Relaxed surfaces of Bi14Mo5O36 (C2)

Miller indices refer to the conventional cell with roughly a = 34.9 Å, b = 5.7 Å, c = 8.8 Å, beta = 99.9°. A slab's termination, or an adsorbate's site, needn't be the most stable one. Unless it was free, the lattice is the bulk crystal's, which may come from another functional.

A (100) slab (28 Bi, 10 Mo and 72 O atoms), relaxed in r2SCAN with the first 68 atoms held:
110
Lattice="5.6649 8.6637 0 -5.6649 8.6637 0 0 0 31.3865" pbc="T T F"
Bi -2.808 7.948 9.049
Bi 2.857 7.948 9.049
O 0.812 3.507 9.61
O 0.812 12.171 9.61
O 1.535 6.284 9.779
O 1.535 14.948 9.779
O -1.36 6.422 9.886
O -1.36 15.085 9.886
Mo -0.053 2.004 10.053
Mo -0.053 10.668 10.053
Bi -2.937 4.709 10.856
Bi 2.728 4.709 10.856
O -4.566 9.624 10.866
O 1.099 9.624 10.866
O -1.24 2.459 11.305
O -1.24 11.122 11.305
O -2.162 8.575 11.646
O 3.503 8.575 11.646
Bi -0.125 7.073 11.714
Bi -0.125 15.737 11.714
O 1.231 5.409 12.379
O 1.231 14.073 12.379
O -1.521 5.52 12.473
O -1.521 14.184 12.473
O -3.538 11.492 12.589
O 2.127 11.492 12.589
Mo -2.718 9.875 12.768
Mo 2.946 9.875 12.768
Bi 0.068 3.913 13.426
Bi 0.068 12.577 13.426
O -3.852 8.993 13.812
O 1.813 8.993 13.812
O -1.41 10.176 13.919
O 4.255 10.176 13.919
O -0.488 7.278 14.02
O -0.488 15.941 14.02
Bi -2.459 6.404 14.434
Bi 3.206 6.404 14.434
O 1.238 4.318 15.21
O -1.497 4.635 15.166
O 1.238 12.982 15.21
O -1.497 13.299 15.166
Bi -5.622 8.642 15.498
Bi 0.043 8.642 15.498
Bi -2.789 11.819 16.082
Bi 2.875 11.819 16.082
O -4.329 7.162 16.414
O 1.336 7.162 16.414
O -1.594 7.479 16.37
O 4.071 7.479 16.37
Bi 0.374 5.393 17.147
Bi 0.374 14.057 17.147
O 2.345 4.52 17.56
O 2.345 13.183 17.56
O -4.242 10.284 17.661
O 1.423 10.284 17.661
O -1.019 2.805 17.769
O -1.019 11.468 17.769
Bi -2.764 7.884 18.155
Bi 2.901 7.884 18.155
Mo 0.114 1.922 18.813
Mo 0.114 10.586 18.813
O -0.705 8.969 18.991
O 4.96 8.969 18.991
O 1.312 6.277 19.107
O 1.312 14.941 19.107
O -1.602 6.388 19.202
O 4.063 6.388 19.202
O -1.781 11.029 6.198
O 3.885 11.028 6.198
O 1.797 4.252 6.746
O 1.798 12.915 6.746
Bi -0.073 0.333 6.768
Bi -0.073 8.996 6.768
O -1.444 7.427 7.373
O 4.221 7.427 7.373
Mo -2.913 11.615 7.387
Mo 2.752 11.615 7.387
O -4.451 7.492 7.508
O 1.214 7.492 7.508
O -3.981 10.188 7.818
O 1.684 10.188 7.818
Bi 0.008 5.801 8.175
Bi 0.008 14.465 8.175
O -0.811 9.664 8.737
O 4.854 9.663 8.737
O -1.959 3.582 8.765
O -1.96 12.246 8.765
Bi -2.851 4.718 19.933
Bi 2.814 4.719 19.933
O 0.742 3.173 20.018
O 0.742 11.838 20.018
O -3.933 9.273 20.199
O 1.732 9.273 20.198
O -1.515 10.929 20.718
O 4.149 10.93 20.72
Bi -0.04 6.887 20.755
Bi -0.04 15.551 20.755
Mo -2.742 9.802 21.431
Mo 2.922 9.802 21.431
O -1.198 5.179 21.47
O -1.199 13.843 21.469
O 1.443 5.276 21.633
O 1.443 13.94 21.633
Bi 0.136 3.684 22.089
O -1.943 8.398 22.064
O 3.721 8.398 22.064
Bi 0.136 12.347 22.088
O -3.575 10.706 22.675
O 2.088 10.705 22.675

A (100) slab (28 Bi, 10 Mo and 72 O atoms), relaxed in r2SCAN with the first 34 atoms held:
110
Lattice="5.6649 8.6637 0 -5.6649 8.6637 0 0 0 31.3865" pbc="T T F"
O -1.781 11.029 6.205
O 3.885 11.028 6.205
Bi -0.073 0.333 6.774
O 1.797 4.252 6.753
Bi -0.073 8.996 6.774
O 1.798 12.915 6.752
O -1.444 7.427 7.379
O 4.221 7.427 7.379
Mo -2.913 11.615 7.394
Mo 2.752 11.615 7.394
O -4.451 7.492 7.514
O 1.214 7.492 7.514
O -3.981 10.188 7.825
O 1.684 10.188 7.825
Bi 0.008 5.801 8.181
Bi 0.008 14.465 8.181
O -0.811 9.664 8.743
O 4.854 9.663 8.743
O -1.959 3.582 8.771
O -1.96 12.246 8.771
Bi -2.808 7.948 9.056
Bi 2.857 7.948 9.056
O 0.812 3.507 9.616
O 0.812 12.171 9.616
O 1.535 6.284 9.786
O 1.535 14.948 9.786
O -1.36 6.422 9.893
O -1.36 15.085 9.893
Mo -0.053 2.004 10.059
Mo -0.053 10.668 10.059
Bi -2.937 4.709 10.862
Bi 2.728 4.709 10.862
O -4.566 9.624 10.872
O 1.099 9.624 10.872
O -1.214 2.438 11.321
O -1.214 11.102 11.321
O -2.158 8.575 11.745
O 3.507 8.575 11.745
Bi -0.118 7.052 11.759
Bi -0.118 15.715 11.759
O 1.235 5.416 12.439
O 1.235 14.08 12.439
O -1.507 5.522 12.51
O -1.507 14.186 12.51
O -3.528 11.458 12.613
O 2.137 11.458 12.613
Mo -2.699 9.867 12.866
Mo 2.966 9.867 12.866
Bi 0.075 3.895 13.451
Bi 0.075 12.559 13.451
O -3.821 9 13.932
O 1.844 9 13.932
O -1.379 10.216 13.993
O 4.286 10.216 13.993
O -0.479 7.306 14.053
O -0.479 15.969 14.053
Bi -2.43 6.41 14.493
Bi 3.235 6.41 14.493
O -1.479 4.609 15.18
O -1.479 13.272 15.18
O 1.239 4.233 15.259
O 1.239 12.896 15.259
Bi -5.63 8.63 15.571
Bi 0.034 8.63 15.571
Bi -2.778 11.862 16.158
Bi 2.887 11.862 16.158
O -4.308 7.16 16.444
O 1.357 7.16 16.444
O -1.54 7.405 16.442
O 4.125 7.405 16.442
Bi 0.4 5.418 17.211
Bi 0.4 14.082 17.211
O 2.385 4.604 17.581
O 2.385 13.267 17.581
O -4.298 10.29 17.818
O 1.367 10.29 17.818
O -0.996 2.955 18.141
O -0.996 11.619 18.141
Bi -2.803 7.85 18.264
Bi 2.862 7.85 18.264
Mo 0.11 1.906 19.016
Mo 0.11 10.57 19.016
O 1.304 6.319 19.152
O -0.681 8.996 19.196
O 4.984 8.996 19.196
O 1.304 14.983 19.152
O -1.586 6.453 19.356
O 4.079 6.453 19.356
Bi -2.741 4.687 20.024
Bi 2.924 4.687 20.024
O 0.944 2.928 20.314
O 0.945 11.592 20.314
O -3.651 8.963 20.387
O 2.013 8.963 20.385
Bi 0.042 6.877 20.865
O -1.492 10.987 20.95
Bi 0.042 15.54 20.865
O -1.493 2.325 20.951
O -1.078 5.1 21.491
O -1.079 13.764 21.491
Mo -2.613 9.723 21.637
Mo 3.051 9.723 21.637
O 1.553 5.24 21.696
O 1.553 13.904 21.696
Bi 0.252 3.644 22.247
Bi 0.252 12.307 22.246
O -1.653 8.478 22.361
O 4.012 8.478 22.361
O -3.6 10.517 22.842
O 2.062 10.515 22.842

A (100) slab with H2O added as an adsorbate (28 Bi, 2 H, 10 Mo and 73 O atoms), relaxed in r2SCAN with the first 34 atoms held:
113
Lattice="5.6649 8.6637 0 -5.6649 8.6637 0 0 0 31.3865" pbc="T T F"
O -3.575 10.706 6.205
O 2.088 10.705 6.205
Bi 0.136 3.684 6.791
O -1.943 8.398 6.816
O 3.721 8.398 6.816
Bi 0.136 12.347 6.792
O 1.443 5.276 7.247
O 1.443 13.94 7.247
O -1.198 5.179 7.411
Mo -2.742 9.802 7.449
Mo 2.922 9.802 7.449
O -1.199 13.843 7.411
Bi -0.04 6.887 8.125
Bi -0.04 15.551 8.125
O -1.515 10.929 8.162
O 4.149 10.93 8.16
O -3.933 9.273 8.681
O 1.732 9.273 8.683
O 0.742 3.173 8.862
Bi -2.851 4.718 8.947
Bi 2.814 4.719 8.947
O 0.742 11.838 8.862
O -1.602 6.388 9.678
O 4.063 6.388 9.678
O 1.312 6.277 9.773
O 1.312 14.941 9.773
O -0.705 8.969 9.889
O 4.96 8.969 9.889
Mo 0.114 1.922 10.067
Mo 0.114 10.586 10.067
Bi -2.764 7.884 10.725
Bi 2.901 7.884 10.725
O -1.019 2.805 11.111
O -1.019 11.468 11.111
O -4.244 10.316 11.207
O 1.418 10.314 11.21
O 2.373 4.593 11.401
O 2.371 13.256 11.397
Bi 0.397 5.427 11.765
Bi 0.395 14.093 11.762
O -4.339 7.208 12.473
O 1.322 7.206 12.479
O -1.576 7.449 12.515
O 4.091 7.442 12.513
Bi -2.792 11.894 12.869
Bi 2.873 11.904 12.874
Bi -5.643 8.689 13.351
Bi 0.019 8.685 13.353
O 1.239 4.355 13.76
O -1.492 4.68 13.819
O 1.238 13.033 13.759
O -1.486 13.328 13.82
Bi -2.468 6.475 14.502
Bi 3.219 6.472 14.503
O -3.703 9.078 14.811
O 1.971 9.086 14.807
O -0.511 7.41 14.909
O -0.497 16.069 14.901
O -1.284 10.376 15.052
O 4.417 10.37 15.051
Bi 0.045 12.672 15.548
Bi 0.058 4.012 15.553
Mo -2.701 9.918 16.021
Mo 2.989 9.918 16.01
O -3.66 11.372 16.421
O 2.064 11.376 16.44
O -1.538 5.641 16.477
O -1.491 14.273 16.456
O 1.235 5.544 16.576
O 1.254 14.182 16.564
Bi -0.132 7.153 17.211
O -2.327 8.635 17.191
O 3.346 8.655 17.203
Bi -0.096 15.801 17.228
O -1.211 2.546 17.815
O -1.31 11.195 17.8
Bi -2.931 4.897 18.205
Bi 2.747 4.896 18.224
O -4.712 9.595 18.517
O 0.86 9.6 18.502
O -1.383 15.171 19.023
Mo -0.087 2.195 19.111
O -4.141 6.47 19.128
O -1.343 6.479 19.058
Mo -0.157 10.88 19.089
O 1.514 6.44 19.216
O 0.74 12.385 19.29
O 0.791 3.707 19.407
Bi 2.698 8.183 19.945
Bi -2.977 8.169 19.973
O -2.13 12.731 20.432
O -2.123 4.029 20.534
O 4.658 10.088 20.502
O -1.054 10.158 20.533
Bi -0.114 5.977 20.794
Bi -0.171 14.639 20.824
O 1.62 10.431 21.226
O -4.012 10.38 21.303
O -4.582 7.715 21.38
O 1.087 7.773 21.395
O -1.534 7.612 21.611
O 4.109 7.599 21.552
Mo 2.712 11.769 21.827
Mo -3.025 11.872 21.753
Bi -0.198 0.495 22.297
Bi -0.206 9.193 22.263
O 1.561 4.369 22.438
O 1.712 12.89 22.689
O 3.854 11.064 22.953
O -1.879 11.421 22.985
H 0.383 13.688 23.466
O -0.418 14.253 23.485
H -1.139 13.643 23.691

A (100) slab with H2O added as an adsorbate (28 Bi, 2 H, 10 Mo and 73 O atoms), relaxed in r2SCAN with the first 34 atoms held:
113
Lattice="5.6649 8.6637 0 -5.6649 8.6637 0 0 0 31.3865" pbc="T T F"
O -3.575 10.706 6.205
O 2.088 10.705 6.205
Bi 0.136 3.684 6.791
O -1.943 8.398 6.816
O 3.721 8.398 6.816
Bi 0.136 12.347 6.792
O 1.443 5.276 7.247
O 1.443 13.94 7.247
O -1.198 5.179 7.411
Mo -2.742 9.802 7.449
Mo 2.922 9.802 7.449
O -1.199 13.843 7.411
Bi -0.04 6.887 8.125
Bi -0.04 15.551 8.125
O -1.515 10.929 8.162
O 4.149 10.93 8.16
O -3.933 9.273 8.681
O 1.732 9.273 8.683
O 0.742 3.173 8.862
Bi -2.851 4.718 8.947
Bi 2.814 4.719 8.947
O 0.742 11.838 8.862
O -1.602 6.388 9.678
O 4.063 6.388 9.678
O 1.312 6.277 9.773
O 1.312 14.941 9.773
O -0.705 8.969 9.889
O 4.96 8.969 9.889
Mo 0.114 1.922 10.067
Mo 0.114 10.586 10.067
Bi -2.764 7.884 10.725
Bi 2.901 7.884 10.725
O -1.019 2.805 11.111
O -1.019 11.468 11.111
O -4.246 10.315 11.209
O 1.421 10.317 11.207
O 2.372 4.594 11.399
O 2.373 13.259 11.404
Bi 0.396 5.431 11.762
Bi 0.396 14.093 11.765
O -4.343 7.21 12.476
O 1.325 7.211 12.471
O -1.574 7.444 12.512
O 4.089 7.446 12.512
Bi -2.79 11.904 12.875
Bi 2.874 11.896 12.872
Bi 0.016 0.023 13.349
Bi 0.022 8.689 13.349
O 1.242 4.372 13.763
O -1.484 4.667 13.821
O 1.241 13.02 13.765
O -1.489 13.341 13.821
Bi -2.447 6.471 14.504
Bi 3.2 6.472 14.506
O -3.694 9.098 14.791
O 1.963 9.088 14.809
O -0.493 7.401 14.897
O -0.506 16.071 14.904
O -1.245 10.369 15.054
O 4.386 10.381 15.055
Bi 0.055 4.013 15.552
Bi 0.061 12.677 15.558
Mo -2.68 9.92 16.003
Mo 2.967 9.924 16.021
O -3.602 11.383 16.429
O 2.008 11.376 16.426
O -1.497 5.616 16.461
O -1.534 14.302 16.477
O 1.259 5.531 16.57
O 1.242 14.212 16.575
Bi -0.103 7.147 17.221
O -2.332 8.645 17.186
O 3.336 8.636 17.188
Bi -0.13 15.819 17.209
O -1.312 2.527 17.798
O -1.227 11.195 17.83
Bi -2.922 4.912 18.228
Bi 2.731 4.905 18.22
O -4.796 9.611 18.478
O 0.942 9.596 18.518
O -1.379 6.518 19.023
Mo -0.15 2.221 19.079
O 1.513 6.475 19.139
Mo -0.087 10.867 19.119
O -1.351 15.153 19.051
O -4.158 6.458 19.206
O 0.716 3.749 19.275
O 0.757 12.408 19.372
Bi -2.996 8.215 19.94
Bi 2.676 8.191 19.952
O -2.156 4.095 20.464
O -1.047 10.142 20.508
O 4.59 10.163 20.504
O -2.203 12.778 20.6
Bi -0.173 6.002 20.809
Bi -0.126 14.657 20.791
O -4.089 10.445 21.167
O 1.59 10.422 21.215
O 1.056 7.76 21.345
O -4.602 7.792 21.382
O -1.582 7.627 21.545
O 4.108 7.629 21.604
Mo -3.039 11.791 21.84
Mo 2.604 11.865 21.75
Bi -0.24 0.554 22.254
Bi -0.23 9.173 22.284
O 1.536 13.011 22.476
O 1.567 4.184 22.715
O -1.913 11.078 22.97
O 3.722 11.31 22.964
H 0.454 5.284 23.56
O -0.234 5.98 23.563
H -1.032 5.55 23.887

A (100) slab with NH3 added as an adsorbate (28 Bi, 3 H, 10 Mo, 1 N and 72 O atoms), relaxed in r2SCAN with the first 34 atoms held:
114
Lattice="5.6649 8.6637 0 -5.6649 8.6637 0 0 0 31.3865" pbc="T T F"
O -3.575 10.706 6.205
O 2.088 10.705 6.205
Bi 0.136 3.684 6.791
O -1.943 8.398 6.816
O 3.721 8.398 6.816
Bi 0.136 12.347 6.792
O 1.443 5.276 7.247
O 1.443 13.94 7.247
O -1.198 5.179 7.411
Mo -2.742 9.802 7.449
Mo 2.922 9.802 7.449
O -1.199 13.843 7.411
Bi -0.04 6.887 8.125
Bi -0.04 15.551 8.125
O -1.515 10.929 8.162
O 4.149 10.93 8.16
O -3.933 9.273 8.681
O 1.732 9.273 8.683
O 0.742 3.173 8.862
Bi -2.851 4.718 8.947
Bi 2.814 4.719 8.947
O 0.742 11.838 8.862
O -1.602 6.388 9.678
O 4.063 6.388 9.678
O 1.312 6.277 9.773
O 1.312 14.941 9.773
O -0.705 8.969 9.889
O 4.96 8.969 9.889
Mo 0.114 1.922 10.067
Mo 0.114 10.586 10.067
Bi -2.764 7.884 10.725
Bi 2.901 7.884 10.725
O -1.019 2.805 11.111
O -1.019 11.468 11.111
O -4.245 10.316 11.208
O 1.42 10.315 11.208
O 2.374 4.593 11.399
O 2.371 13.256 11.402
Bi 0.397 5.429 11.765
Bi 0.397 14.094 11.765
O -4.342 7.211 12.476
O 1.324 7.211 12.474
O -1.575 7.444 12.51
O 4.091 7.453 12.514
Bi -2.789 11.901 12.873
Bi 2.874 11.896 12.873
Bi 0.018 8.688 13.349
Bi -5.644 8.69 13.355
O 1.244 4.369 13.76
O -1.482 4.667 13.812
O 1.245 13.026 13.771
O -1.485 13.337 13.82
Bi -2.458 6.461 14.499
Bi 3.205 6.47 14.504
O -3.692 9.089 14.81
O 1.942 9.08 14.835
O -0.505 7.4 14.894
O -0.503 16.073 14.907
O 4.377 10.372 15.048
O -1.247 10.364 15.056
Bi 0.065 4.011 15.555
Bi 0.055 12.673 15.56
Mo -2.677 9.92 16.015
Mo 2.967 9.919 16.028
O -3.604 11.388 16.42
O 2.032 11.381 16.447
O -1.508 5.614 16.453
O -1.521 14.299 16.463
O 1.257 5.536 16.561
O 1.237 14.204 16.583
Bi -0.11 7.15 17.193
O -2.32 8.648 17.199
O 3.358 8.645 17.2
Bi -0.126 15.816 17.216
O -1.255 2.539 17.811
O -1.241 11.211 17.83
Bi -2.928 4.879 18.215
Bi 2.759 4.889 18.224
O 0.907 9.568 18.494
O -4.746 9.657 18.508
O -1.367 6.495 19.014
O -1.325 15.109 19.031
Mo -0.129 2.231 19.12
Mo -0.108 10.841 19.123
O -4.137 6.429 19.227
O 1.506 6.438 19.179
O 0.725 3.78 19.338
O 0.768 12.367 19.401
Bi -2.977 8.176 19.98
Bi 2.656 8.222 20.009
O -2.069 4.007 20.408
O -1.041 10.105 20.503
O 4.582 10.083 20.482
O -2.192 12.748 20.523
Bi -0.106 5.903 20.698
Bi -0.121 14.622 20.781
O 1.699 10.328 21.148
O -4.178 10.493 21.198
O 1.05 7.713 21.385
O -4.605 7.769 21.391
O -1.603 7.559 21.604
O 4.092 7.604 21.611
Mo 2.671 11.782 21.693
Mo -3.142 11.899 21.795
Bi -0.243 0.534 22.266
Bi -0.261 9.049 22.341
O 1.583 12.92 22.401
O 1.468 4.424 22.51
O 3.771 11.228 22.93
O -2.09 11.266 23.013
H 0.686 6.373 23.772
H -0.902 6.525 24.118
N -0.017 7.022 24.124
H 0.214 7.213 25.092

A (100) slab (28 Bi, 10 Mo and 72 O atoms), relaxed in r2SCAN with the first 34 atoms held:
110
Lattice="5.6649 8.6637 0 -5.6649 8.6637 0 0 0 31.3865" pbc="T T F"
O -3.575 10.706 6.205
O 2.088 10.705 6.205
Bi 0.136 3.684 6.791
O -1.943 8.398 6.816
O 3.721 8.398 6.816
Bi 0.136 12.347 6.792
O 1.443 5.276 7.247
O 1.443 13.94 7.247
O -1.198 5.179 7.411
Mo -2.742 9.802 7.449
Mo 2.922 9.802 7.449
O -1.199 13.843 7.411
Bi -0.04 6.887 8.125
Bi -0.04 15.551 8.125
O -1.515 10.929 8.162
O 4.149 10.93 8.16
O -3.933 9.273 8.681
O 1.732 9.273 8.683
O 0.742 3.173 8.862
Bi -2.851 4.718 8.947
Bi 2.814 4.719 8.947
O 0.742 11.838 8.862
O -1.602 6.388 9.678
O 4.063 6.388 9.678
O 1.312 6.277 9.773
O 1.312 14.941 9.773
O -0.705 8.969 9.889
O 4.96 8.969 9.889
Mo 0.114 1.922 10.067
Mo 0.114 10.586 10.067
Bi -2.764 7.884 10.725
Bi 2.901 7.884 10.725
O -1.019 2.805 11.111
O -1.019 11.468 11.111
O -4.245 10.315 11.208
O 1.42 10.315 11.208
O 2.372 4.592 11.399
O 2.372 13.255 11.399
Bi 0.397 5.429 11.764
Bi 0.397 14.093 11.763
O -4.341 7.209 12.476
O 1.323 7.209 12.476
O -1.575 7.45 12.514
O 4.089 7.45 12.515
Bi -2.789 11.898 12.871
Bi 2.876 11.897 12.871
Bi -5.645 8.687 13.356
Bi 0.019 8.687 13.356
O 1.246 4.368 13.763
O -1.483 4.671 13.813
O 1.246 13.032 13.762
O -1.483 13.334 13.814
Bi -2.462 6.464 14.5
Bi 3.203 6.465 14.5
O -3.707 9.076 14.829
O 1.957 9.077 14.83
O -0.508 7.404 14.905
O -0.508 16.068 14.906
O -1.271 10.365 15.047
O 4.394 10.365 15.046
Bi 0.058 4.01 15.551
Bi 0.059 12.674 15.552
Mo -2.687 9.917 16.023
Mo 2.979 9.918 16.023
O -3.619 11.385 16.425
O 2.047 11.386 16.426
O -1.519 5.619 16.458
O -1.519 14.283 16.46
O 1.243 5.536 16.57
O 1.243 14.201 16.569
Bi -0.13 7.143 17.208
O -2.307 8.646 17.203
O 3.359 8.648 17.204
Bi -0.13 15.807 17.208
O -1.251 2.543 17.799
O -1.255 11.205 17.799
Bi -2.925 4.876 18.216
Bi 2.74 4.876 18.216
O -4.759 9.603 18.455
O 0.903 9.602 18.454
O -1.364 6.469 19.038
O -1.365 15.133 19.038
Mo -0.116 2.193 19.09
Mo -0.118 10.856 19.09
O -4.165 6.413 19.215
O 1.5 6.413 19.216
O 0.748 3.725 19.34
O 0.747 12.388 19.337
Bi -3.001 8.164 19.99
Bi 2.664 8.164 19.99
O -2.139 4.009 20.437
O -2.138 12.674 20.438
O -1.081 10.077 20.461
O 4.585 10.076 20.46
Bi -0.129 5.942 20.776
Bi -0.13 14.606 20.776
O -4.124 10.38 21.116
O 1.54 10.38 21.114
O -4.616 7.727 21.407
O 1.049 7.727 21.407
O -1.578 7.592 21.602
O 4.087 7.593 21.601
Mo -3.084 11.794 21.698
Mo 2.581 11.793 21.698
Bi -0.255 0.519 22.248
Bi -0.256 9.182 22.248
O 1.517 4.28 22.421
O 1.518 12.943 22.421
O -2.013 11.159 22.915
O 3.652 11.156 22.913
